Relaxed structures from a DFT study of one Ru atom on free-standing monolayer 1H-MoS2 with one S vacancy in the upper face

They can include metastable forms and reference structures, such as a clean host or a free molecule. Learned potentials proposed many of the starting structures, and made any amorphous part.

A slab (Mo27RuS53), relaxed in r2SCAN+rVV10:
81
Lattice="14.2758 8.2421 0 -14.2758 8.2421 0 0 0 17" pbc="T T F"
S 0 0 6.758
S -1.594 2.762 6.816
S 1.594 2.772 6.813
S -11.081 8.24 6.812
S 11.081 8.238 6.814
S -1.606 13.717 6.812
S 1.596 13.721 6.812
S -4.76 2.748 6.878
S 4.76 2.748 6.872
S -6.338 5.492 6.888
S -3.175 5.493 6.885
S -0.003 5.517 6.863
S 3.174 5.501 6.88
S 6.336 5.495 6.885
S 9.496 5.484 6.864
S -7.928 8.243 6.881
S -4.76 8.239 6.894
S -1.59 8.248 6.887
S 4.756 8.245 6.894
S 7.925 8.243 6.881
S 1.587 8.25 6.887
S -6.351 10.983 6.885
S -3.178 10.982 6.879
S 0 10.988 6.876
S 3.169 10.989 6.884
S 6.348 10.985 6.888
S 4.778 13.724 6.861
Mo 1.562 0.902 8.316
Mo 12.71 9.143 8.323
Mo -0.003 14.677 8.316
Mo -3.16 3.647 8.425
Mo -6.341 3.66 8.443
Mo 0.001 3.655 8.386
Mo 3.163 3.655 8.418
Mo 6.339 3.661 8.439
Mo -11.109 6.415 8.383
Mo -7.933 6.409 8.434
Mo -4.756 6.405 8.448
Mo -1.586 6.409 8.436
Mo 1.584 6.411 8.434
Mo 4.754 6.409 8.446
Mo 7.93 6.41 8.434
Mo 11.109 6.414 8.384
Mo -9.533 9.156 8.42
Mo -6.351 9.155 8.446
Mo -3.174 9.161 8.446
Mo -0.002 9.164 8.441
Mo 3.169 9.164 8.448
Mo 6.348 9.157 8.447
Mo 9.531 9.154 8.421
Mo -4.761 11.905 8.433
Mo -1.585 11.916 8.418
Mo 1.577 11.925 8.424
Mo 4.757 11.907 8.435
S -1.528 2.665 9.943
S 1.537 2.678 9.93
S -11.198 8.232 9.933
S 11.19 8.234 9.938
S -1.552 13.811 9.931
S 1.544 13.834 9.94
S 4.74 2.739 9.983
S -9.54 5.508 9.972
S -6.349 5.493 9.999
S -3.16 5.473 9.993
S -0.001 5.47 9.973
S 3.16 5.477 9.99
S 6.345 5.493 9.997
S 9.537 5.506 9.971
S -7.956 8.241 9.991
S -4.76 8.241 10.003
S -1.585 8.241 9.998
S 1.581 8.241 9.998
S 4.757 8.243 10.003
S 7.951 8.241 9.991
S -6.347 10.992 9.997
S -3.165 11.007 9.99
S -0.004 11.01 9.985
S 3.159 11.013 9.992
S 6.343 10.993 9.999
S 9.533 10.977 9.987
Ru -14.244 8.236 10.242

A slab (Mo27RuS53), relaxed in r2SCAN+rVV10:
81
Lattice="14.2758 8.2421 0 -14.2758 8.2421 0 0 0 17" pbc="T T F"
S 0 0.023 6.758
S -1.597 2.79 6.811
S 1.595 2.788 6.812
S -11.078 8.258 6.813
S 11.075 8.257 6.811
S -1.597 13.745 6.816
S 1.595 13.745 6.817
S -4.761 2.771 6.873
S 4.759 2.771 6.874
S -9.5 5.504 6.864
S -6.338 5.515 6.886
S -3.176 5.517 6.883
S -0.001 5.542 6.86
S 3.174 5.516 6.884
S 6.335 5.515 6.887
S 9.498 5.504 6.864
S -7.923 8.263 6.879
S -4.756 8.263 6.894
S -1.589 8.271 6.888
S 1.587 8.271 6.888
S 4.754 8.263 6.894
S 7.921 8.263 6.879
S -6.349 11.005 6.887
S -3.172 11.009 6.883
S -0.001 11.011 6.878
S 3.171 11.009 6.883
S 6.347 11.005 6.886
Mo -1.566 0.925 8.312
Mo 1.563 0.925 8.316
Mo -0.001 14.703 8.327
Mo -6.341 3.682 8.44
Mo -3.162 3.67 8.422
Mo -0.001 3.68 8.382
Mo 3.16 3.669 8.423
Mo 6.339 3.681 8.441
Mo -11.111 6.437 8.386
Mo -7.932 6.431 8.434
Mo -4.755 6.428 8.447
Mo -1.586 6.431 8.435
Mo 1.583 6.431 8.435
Mo 4.753 6.428 8.448
Mo 7.93 6.431 8.434
Mo 11.109 6.437 8.385
Mo -9.528 9.176 8.417
Mo -6.348 9.177 8.446
Mo -3.171 9.185 8.448
Mo -0.001 9.186 8.443
Mo 3.169 9.185 8.448
Mo 6.346 9.177 8.446
Mo 9.526 9.176 8.416
Mo -4.759 11.928 8.435
Mo -1.581 11.945 8.424
Mo 1.579 11.944 8.424
Mo 4.757 11.928 8.435
S -1.525 2.686 9.936
S 1.522 2.687 9.937
S -11.185 8.258 9.93
S 11.185 8.258 9.928
S -1.548 13.846 9.941
S 1.547 13.844 9.941
S -4.743 2.757 9.984
S 4.741 2.757 9.984
S -9.539 5.529 9.972
S -6.348 5.514 9.998
S -3.16 5.495 9.992
S -0.001 5.491 9.972
S 3.158 5.495 9.992
S 6.346 5.514 9.998
S 9.537 5.529 9.972
S -7.952 8.262 9.99
S -4.758 8.263 10.004
S -1.584 8.262 9.999
S 1.582 8.262 9.999
S 4.756 8.263 10.003
S 7.95 8.262 9.989
S -6.346 11.013 9.998
S -3.162 11.032 9.992
S -0.001 11.032 9.987
S 3.161 11.032 9.992
S 6.344 11.013 9.997
Ru -0.008 0.071 10.242

A slab (Mo27RuS53), relaxed in r2SCAN+rVV10:
81
Lattice="14.2758 8.2421 0 -14.2758 8.2421 0 0 0 17" pbc="T T F"
Ru -0.009 14.573 6.278
S -0.004 0.08 7.401
S -1.716 13.663 7.394
S 1.701 13.671 7.414
S -1.617 2.744 7.535
S 1.612 2.742 7.536
S -11.091 8.277 7.519
S 11.084 8.278 7.516
S -4.769 2.76 7.595
S 4.766 2.758 7.595
S -9.478 5.498 7.573
S -6.335 5.499 7.608
S -3.178 5.495 7.601
S -0.001 5.494 7.583
S 3.176 5.493 7.601
S 6.334 5.497 7.608
S 9.479 5.5 7.572
S -7.922 8.25 7.599
S -4.762 8.239 7.612
S -1.593 8.234 7.597
S 1.591 8.233 7.597
S 4.761 8.236 7.612
S 7.92 8.249 7.598
S -6.352 10.989 7.603
S -3.187 10.969 7.583
S 0 10.971 7.554
S 3.187 10.967 7.583
S 6.351 10.987 7.603
Mo 0.005 14.705 8.937
Mo -12.727 9.122 9.033
Mo 12.718 9.127 9.031
Mo -0.001 3.623 9.098
Mo 3.164 3.648 9.143
Mo -3.167 3.65 9.142
Mo -11.107 6.451 9.069
Mo 11.108 6.456 9.069
Mo -9.531 9.164 9.134
Mo -0.001 9.159 9.138
Mo 9.527 9.166 9.133
Mo -4.755 11.915 9.138
Mo -1.569 11.911 9.099
Mo 1.569 11.906 9.101
Mo 4.755 11.913 9.138
Mo -6.344 3.667 9.162
Mo 6.343 3.666 9.162
Mo -7.928 6.418 9.154
Mo -4.754 6.408 9.169
Mo -1.585 6.4 9.151
Mo 1.583 6.398 9.151
Mo 4.753 6.406 9.169
Mo 7.927 6.417 9.153
Mo -6.347 9.162 9.165
Mo -3.172 9.159 9.158
Mo 3.171 9.157 9.158
Mo 6.345 9.161 9.165
S -1.539 2.656 10.647
S 1.534 2.654 10.648
S -11.197 8.237 10.641
S 11.192 8.241 10.641
S -1.509 13.85 10.558
S 1.514 13.842 10.562
S -4.746 2.74 10.707
S 4.744 2.738 10.707
S -0.001 5.445 10.685
S -9.556 5.519 10.674
S -6.349 5.498 10.721
S -3.157 5.475 10.713
S 3.155 5.473 10.713
S 6.349 5.497 10.721
S 9.558 5.52 10.674
S -7.954 8.249 10.71
S -4.755 8.248 10.722
S -1.578 8.241 10.706
S 1.577 8.239 10.705
S 4.754 8.245 10.722
S 7.952 8.248 10.71
S -6.333 11.002 10.712
S -3.15 11.023 10.687
S -0.001 11.018 10.674
S 3.151 11.018 10.688
S 6.333 11.001 10.712

A slab (Mo27RuS53), relaxed in r2SCAN+rVV10:
81
Lattice="14.2758 8.2421 0 -14.2758 8.2421 0 0 0 17" pbc="T T F"
Ru -1.636 0.969 6.278
S -1.567 2.904 7.397
S -14.186 8.214 7.401
S 11.002 8.183 7.41
S 1.644 2.755 7.517
S -11.073 8.28 7.536
S -1.544 13.718 7.519
S 1.587 13.727 7.537
S -4.756 2.767 7.553
S -9.5 5.506 7.583
S -6.331 5.515 7.597
S -3.165 5.528 7.583
S 0.041 5.535 7.573
S 3.202 5.511 7.599
S 6.358 5.5 7.603
S -7.911 8.257 7.601
S -4.742 8.257 7.612
S -1.566 8.259 7.603
S 1.612 8.26 7.609
S 4.77 8.253 7.612
S 7.922 8.25 7.583
S -9.484 11.002 7.595
S -6.329 10.989 7.609
S -3.152 10.988 7.599
S 0.023 10.988 7.596
S 3.187 10.998 7.602
S 6.352 11 7.597
S -4.757 13.711 7.574
Mo -1.525 0.897 8.935
Mo 1.562 0.916 9.033
Mo 0.006 14.712 9.034
Mo 0.054 3.647 9.07
Mo -6.326 3.673 9.137
Mo -3.159 3.656 9.099
Mo 3.192 3.661 9.134
Mo -11.12 6.442 9.098
Mo -1.563 6.413 9.138
Mo 7.957 6.42 9.138
Mo -9.513 9.17 9.143
Mo 9.544 9.183 9.1
Mo -1.556 11.923 9.135
Mo 1.595 11.93 9.143
Mo -3.117 14.645 9.069
Mo -7.923 6.425 9.151
Mo -4.74 6.42 9.158
Mo 1.612 6.421 9.154
Mo 4.779 6.419 9.165
Mo -6.332 9.165 9.169
Mo -3.15 9.168 9.165
Mo 0.021 9.169 9.163
Mo 3.19 9.175 9.169
Mo 6.362 9.17 9.158
Mo -7.911 11.913 9.163
Mo -4.736 11.909 9.154
Mo 4.768 11.924 9.151
S -1.511 2.635 10.558
S 1.558 2.682 10.642
S -11.188 8.256 10.648
S 11.249 8.264 10.56
S -1.526 13.829 10.642
S 1.55 13.838 10.648
S -4.715 2.744 10.673
S 4.763 2.75 10.707
S -9.541 5.53 10.685
S -6.332 5.498 10.705
S -3.138 5.469 10.687
S 0.02 5.458 10.674
S 3.185 5.484 10.71
S 6.379 5.509 10.713
S 9.575 5.527 10.674
S -7.938 8.249 10.714
S -4.738 8.247 10.722
S -1.563 8.236 10.713
S 1.604 8.248 10.721
S 4.782 8.254 10.722
S 7.985 8.257 10.688
S -6.322 11.002 10.721
S -3.138 11.016 10.711
S 0.018 11.017 10.708
S 3.181 11.025 10.714
S 6.366 11.009 10.705

A slab (Mo27RuS53), relaxed in r2SCAN+rVV10:
81
Lattice="14.2758 8.2421 0 -14.2758 8.2421 0 0 0 17" pbc="T T F"
Ru 12.629 7.29 6.375
S 0.12 0.07 7.293
S 10.969 8.392 7.317
S -1.523 13.546 7.316
S -1.613 2.799 7.368
S 1.629 2.774 7.41
S 9.481 5.474 7.41
S -11.059 8.267 7.41
S 1.618 13.689 7.368
S -4.801 2.801 7.48
S 4.77 2.754 7.484
S -9.497 5.485 7.473
S -6.351 5.507 7.51
S -3.184 5.508 7.496
S 0.002 5.518 7.473
S 3.179 5.504 7.494
S 6.328 5.496 7.483
S -7.92 8.245 7.494
S -4.762 8.229 7.512
S -1.586 8.229 7.507
S 1.594 8.232 7.509
S 4.746 8.246 7.512
S 7.881 8.266 7.47
S -3.177 10.936 7.47
S 0.025 10.927 7.481
S -6.352 10.974 7.483
S 3.179 10.973 7.496
S 6.333 10.997 7.508
Mo -1.552 0.942 8.82
Mo 0.04 14.669 8.819
Mo 1.589 0.918 8.908
Mo 11.132 6.429 8.862
Mo -0.003 3.638 8.967
Mo -3.167 3.655 9.019
Mo 3.173 3.659 9.03
Mo 6.349 3.666 9.041
Mo 7.935 6.419 9.007
Mo -9.521 9.161 9.03
Mo 9.48 9.199 9.008
Mo -4.75 11.905 9.007
Mo -1.57 11.854 9.008
Mo 1.582 11.914 9.019
Mo 3.149 14.663 8.968
Mo -6.36 3.68 9.064
Mo -7.942 6.42 9.055
Mo -4.762 6.406 9.071
Mo -1.587 6.397 9.053
Mo 1.589 6.397 9.054
Mo 4.758 6.41 9.06
Mo -3.174 9.146 9.061
Mo 0.007 9.137 9.064
Mo -6.346 9.158 9.059
Mo 3.166 9.158 9.071
Mo 6.333 9.163 9.061
Mo 4.746 11.912 9.053
S 11.209 8.241 10.412
S -1.535 13.83 10.412
S -1.53 2.63 10.504
S 1.536 2.672 10.527
S 9.592 5.538 10.498
S -11.194 8.237 10.527
S 1.513 13.845 10.504
S -4.748 2.749 10.595
S 4.753 2.744 10.594
S -0.001 5.434 10.579
S -9.57 5.525 10.579
S -6.363 5.504 10.625
S -3.161 5.46 10.608
S 3.169 5.471 10.61
S 6.373 5.502 10.593
S -4.762 8.242 10.625
S -1.586 8.225 10.619
S 1.585 8.223 10.625
S 4.756 8.24 10.625
S 7.95 8.236 10.588
S -7.953 8.252 10.61
S -6.325 11.011 10.593
S -3.169 11.01 10.588
S 0.006 10.999 10.595
S 3.148 11.017 10.608
S 6.329 10.999 10.619

A slab (Mo27RuS53, net moment 2 μB), relaxed in r2SCAN+rVV10:
81
Lattice="14.2758 8.2421 0 -14.2758 8.2421 0 0 0 17" pbc="T T F"
S 13.669 8.059 6.567
S -10.519 8.063 6.755
S -1.754 13.595 6.923
S 1.612 13.736 6.862
S 4.942 13.623 7.029
S -1.612 2.775 7.123
S 9.431 5.466 7.114
Ru -12.717 8.173 7.132
S 1.587 8.235 7.145
S 10.946 8.272 7.055
S -3.221 10.943 7.137
S -0.021 10.961 7.064
S 3.196 10.97 7.08
S 1.577 2.698 7.245
S -4.757 2.757 7.183
S 4.768 2.775 7.174
S -6.275 5.477 7.18
S -3.164 5.492 7.196
S -0.007 5.513 7.175
S 3.17 5.493 7.19
S 6.324 5.497 7.177
S -7.789 8.243 7.161
S -4.732 8.223 7.201
S -1.596 8.238 7.165
S 4.761 8.241 7.166
S 7.898 8.239 7.171
S -6.354 10.98 7.183
S 6.394 10.955 7.161
Mo -0.201 14.667 8.273
Mo -10.954 6.381 8.418
Mo 12.644 9.087 8.516
Mo 1.569 11.955 8.545
Mo 11.07 6.404 8.583
Mo -1.605 11.909 8.618
Mo -3.161 3.645 8.735
Mo -6.329 3.655 8.742
Mo -0.012 3.681 8.729
Mo 6.344 3.672 8.739
Mo -7.887 6.388 8.693
Mo -1.582 6.426 8.739
Mo 1.581 6.426 8.729
Mo 4.753 6.426 8.736
Mo 7.915 6.409 8.722
Mo -9.438 9.157 8.661
Mo -3.161 9.16 8.737
Mo 0.003 9.182 8.682
Mo 3.164 9.181 8.688
Mo 6.34 9.152 8.734
Mo 9.491 9.156 8.716
Mo -4.764 11.906 8.708
Mo 4.777 11.893 8.659
Mo 3.177 3.668 8.758
Mo -4.731 6.4 8.765
Mo -6.3 9.158 8.757
Mo 1.442 1.077 8.942
S 1.504 13.942 9.906
S -11.107 8.186 10.114
S -1.526 13.848 10.073
S -1.542 2.598 10.212
S 9.555 5.517 10.231
S 11.188 8.201 10.171
S -3.138 11.033 10.249
S 0.029 11.079 10.168
S 3.111 11.073 10.181
S 4.714 13.75 10.17
S -6.344 5.487 10.299
S -3.139 5.472 10.311
S -0.012 5.518 10.288
S 3.177 5.523 10.291
S 6.341 5.506 10.294
S -7.921 8.226 10.266
S -4.724 8.243 10.321
S 7.932 8.232 10.293
S -1.554 8.279 10.28
S 1.582 8.286 10.257
S 4.729 8.273 10.28
S -9.504 10.956 10.278
S -6.329 11.01 10.296
S 6.321 10.996 10.272
S 9.531 10.971 10.298
S 1.559 2.931 10.433

A slab (Mo27RuS53), relaxed in r2SCAN+rVV10:
81
Lattice="14.2758 8.2421 0 -14.2758 8.2421 0 0 0 17" pbc="T T F"
S 13.956 8.422 5.931
Ru -13.62 7.864 7.686
S -11.144 8.28 7.814
S 1.533 13.753 7.814
S -4.728 2.729 7.893
S -1.521 2.666 7.862
S 1.639 2.841 7.874
S 4.767 2.784 7.924
S -9.527 5.5 7.871
S -6.34 5.487 7.899
S -3.154 5.462 7.905
S 0.01 5.514 7.907
S 3.191 5.526 7.931
S 6.349 5.503 7.927
S -4.76 8.221 7.921
S -1.592 8.233 7.927
S 1.588 8.246 7.924
S 7.968 8.242 7.905
S 11.205 8.226 7.862
S -7.94 8.256 7.898
S 4.775 8.253 7.921
S -6.348 10.985 7.924
S -3.191 10.956 7.931
S -0.028 10.963 7.923
S 3.155 10.989 7.897
S 6.353 10.989 7.898
S -1.642 13.643 7.874
S -4.772 13.718 7.906
Mo -1.387 0.8 9.344
Mo 1.592 1.076 9.41
Mo -3.125 3.607 9.44
Mo -6.329 3.653 9.449
Mo 0.029 3.654 9.433
Mo -11.156 6.44 9.379
Mo -7.949 6.414 9.44
Mo 9.589 9.144 9.44
Mo -9.535 9.178 9.447
Mo 1.559 11.91 9.446
Mo 4.746 11.918 9.44
Mo -3.15 14.631 9.433
Mo -0.136 14.567 9.408
Mo 3.185 3.703 9.495
Mo 6.35 3.669 9.484
Mo -4.753 6.38 9.464
Mo -1.584 6.395 9.469
Mo 1.594 6.421 9.482
Mo 4.773 6.431 9.487
Mo 7.945 6.415 9.469
Mo -6.354 9.145 9.471
Mo -3.184 9.134 9.487
Mo -0.003 9.149 9.484
Mo 3.178 9.171 9.471
Mo 6.374 9.167 9.464
Mo -4.764 11.892 9.482
Mo -1.615 11.874 9.495
S -1.487 2.588 10.945
S 11.291 8.235 10.945
S -4.716 2.722 10.997
S -3.155 5.435 11.011
S -9.575 5.528 10.965
S -6.36 5.482 11.005
S -0.004 5.474 11.014
S 6.363 5.508 11.038
S 9.533 5.507 11.014
S -7.963 8.237 11.008
S -4.774 8.205 11.03
S -1.589 8.219 11.038
S -11.19 8.269 10.957
S 1.597 8.251 11.037
S 4.782 8.273 11.03
S 7.991 8.256 11.011
S -9.514 10.984 11.033
S -6.348 10.975 11.037
S 0.006 10.989 11.033
S 3.16 11.019 11.008
S 6.347 11.008 11.004
S 1.518 13.798 10.956
S 1.556 2.786 11.069
S 3.183 5.527 11.051
S -3.196 10.963 11.051
S -1.635 13.743 11.069

A slab (Mo27RuS53, net moment 2 μB), relaxed in r2SCAN+rVV10:
81
Lattice="14.2758 8.2421 0 -14.2758 8.2421 0 0 0 17" pbc="T T F"
S 0.139 0.624 6.568
S -2.039 13.326 6.755
S -1.631 2.97 6.922
S 11.084 8.226 6.86
S 9.321 5.399 7.028
S -4.779 2.786 7.063
S 1.685 2.875 7.054
S -3.195 5.567 7.136
S 0.012 5.59 7.113
S 7.897 8.238 7.079
S -11.072 8.257 7.122
S 6.332 10.999 7.144
Ru -0.846 15.175 7.13
S 4.76 2.748 7.182
S -9.504 5.498 7.174
S -6.349 5.512 7.164
S 3.18 5.532 7.17
S 6.285 5.476 7.16
S -7.943 8.243 7.195
S -4.794 8.235 7.2
S 4.75 8.247 7.165
S -1.596 8.261 7.183
S 1.592 8.265 7.177
S -6.401 10.945 7.179
S -3.249 10.872 7.161
S 0.013 10.974 7.174
S 3.165 10.999 7.189
S 1.542 13.776 7.245
Mo -1.48 1.089 8.272
Mo -3.278 14.544 8.417
Mo 1.542 0.997 8.516
Mo 9.563 9.154 8.544
Mo -3.166 3.684 8.617
Mo 0.005 3.702 8.582
Mo -6.332 3.655 8.681
Mo 3.178 3.693 8.716
Mo 6.324 3.66 8.741
Mo -11.088 6.419 8.728
Mo -7.926 6.406 8.738
Mo -4.768 6.406 8.736
Mo -1.589 6.421 8.707
Mo 1.587 6.431 8.721
Mo 4.75 6.425 8.734
Mo 7.905 6.407 8.658
Mo -9.544 9.163 8.735
Mo 0.002 9.161 8.739
Mo 3.182 9.162 8.735
Mo 6.363 9.161 8.688
Mo -1.633 11.843 8.661
Mo -4.806 11.885 8.692
Mo 4.768 11.909 8.728
Mo -6.373 9.146 8.764
Mo -3.201 9.126 8.757
Mo 1.582 11.906 8.757
Mo 0.205 14.705 8.94
S 11.317 8.217 9.905
S -1.526 2.646 10.072
S -1.639 13.775 10.113
S 1.503 2.701 10.171
S -3.158 5.449 10.248
S -0.006 5.457 10.231
S 9.545 5.534 10.169
S -11.26 8.285 10.212
S 8.028 8.26 10.18
S 9.574 10.926 10.167
S 4.73 2.751 10.297
S -9.497 5.501 10.287
S -6.335 5.455 10.279
S 3.158 5.506 10.292
S 6.357 5.518 10.272
S -7.973 8.231 10.31
S -4.782 8.218 10.32
S -1.583 8.225 10.296
S 1.592 8.247 10.294
S 4.795 8.259 10.279
S -6.358 10.999 10.298
S -3.198 10.995 10.266
S -0.042 11.001 10.278
S 3.188 10.978 10.29
S 6.379 10.978 10.256
S 1.752 13.676 10.432

A slab (Mo27RuS53, net moment 2 μB), relaxed in r2SCAN+rVV10:
81
Lattice="14.2758 8.2421 0 -14.2758 8.2421 0 0 0 17" pbc="T T F"
S 1.476 3.293 6.717
S -10.684 7.868 6.717
S 3.175 5.654 7.031
S -7.789 8.159 7.031
S -9.522 10.983 6.961
S -1.645 2.751 7.07
S -6.314 5.449 7.143
S 6.339 5.514 7.071
S -0.074 5.594 7.124
S -14.262 8.246 7.052
S -4.724 8.215 7.142
S 7.915 8.243 7.127
S 11.065 8.247 7.055
S 1.566 8.286 7.143
S 4.756 8.28 7.141
S -6.328 10.968 7.071
S -3.176 10.97 7.127
S -0.017 10.973 7.146
S 9.498 10.977 7.146
S 4.81 13.618 7.124
S -4.769 13.727 7.093
S -1.598 13.695 7.055
S 1.563 13.678 7.07
S -3.188 5.492 7.153
S -1.601 8.257 7.161
S 3.166 10.972 7.153
S 6.354 10.964 7.161
Ru -12.06 9.519 7.273
Mo 3.099 3.759 8.452
Mo -9.468 9.04 8.452
Mo -0.04 3.687 8.6
Mo 12.67 9.138 8.579
Mo -7.954 11.888 8.572
Mo -0.023 14.639 8.578
Mo 3.175 14.601 8.6
Mo -3.156 14.658 8.621
Mo -3.184 3.644 8.689
Mo -7.907 6.382 8.663
Mo -4.76 6.393 8.713
Mo -1.618 6.43 8.716
Mo 1.577 6.441 8.663
Mo 4.754 6.42 8.65
Mo 7.921 6.397 8.653
Mo -6.336 9.142 8.65
Mo 6.349 9.143 8.711
Mo 9.515 9.136 8.679
Mo -3.18 9.163 8.711
Mo -0.016 9.165 8.719
Mo 3.16 9.16 8.713
Mo -4.773 11.897 8.654
Mo -1.603 11.909 8.679
Mo 1.567 11.899 8.689
Mo 4.763 11.862 8.716
Mo 7.932 11.882 8.719
Mo -13.087 8.926 9.058
S -9.615 10.929 9.998
S -1.546 2.674 10.177
S 1.553 2.777 10.159
S 3.163 5.447 10.162
S 6.324 5.437 10.179
S -0.009 5.474 10.212
S -11.093 8.193 10.159
S 7.942 8.199 10.244
S 11.175 8.217 10.193
S -7.974 8.252 10.162
S -6.402 10.994 10.179
S -3.201 11.015 10.244
S -4.748 13.739 10.191
S 4.738 13.734 10.212
S -1.568 13.806 10.193
S 1.546 13.802 10.177
S -6.358 5.485 10.263
S -3.179 5.465 10.272
S -4.783 8.247 10.251
S 1.575 8.231 10.263
S 4.754 8.213 10.251
S -1.604 8.252 10.283
S -0.024 11.009 10.258
S 3.147 10.993 10.272
S 6.348 10.964 10.283
S 9.525 10.953 10.257
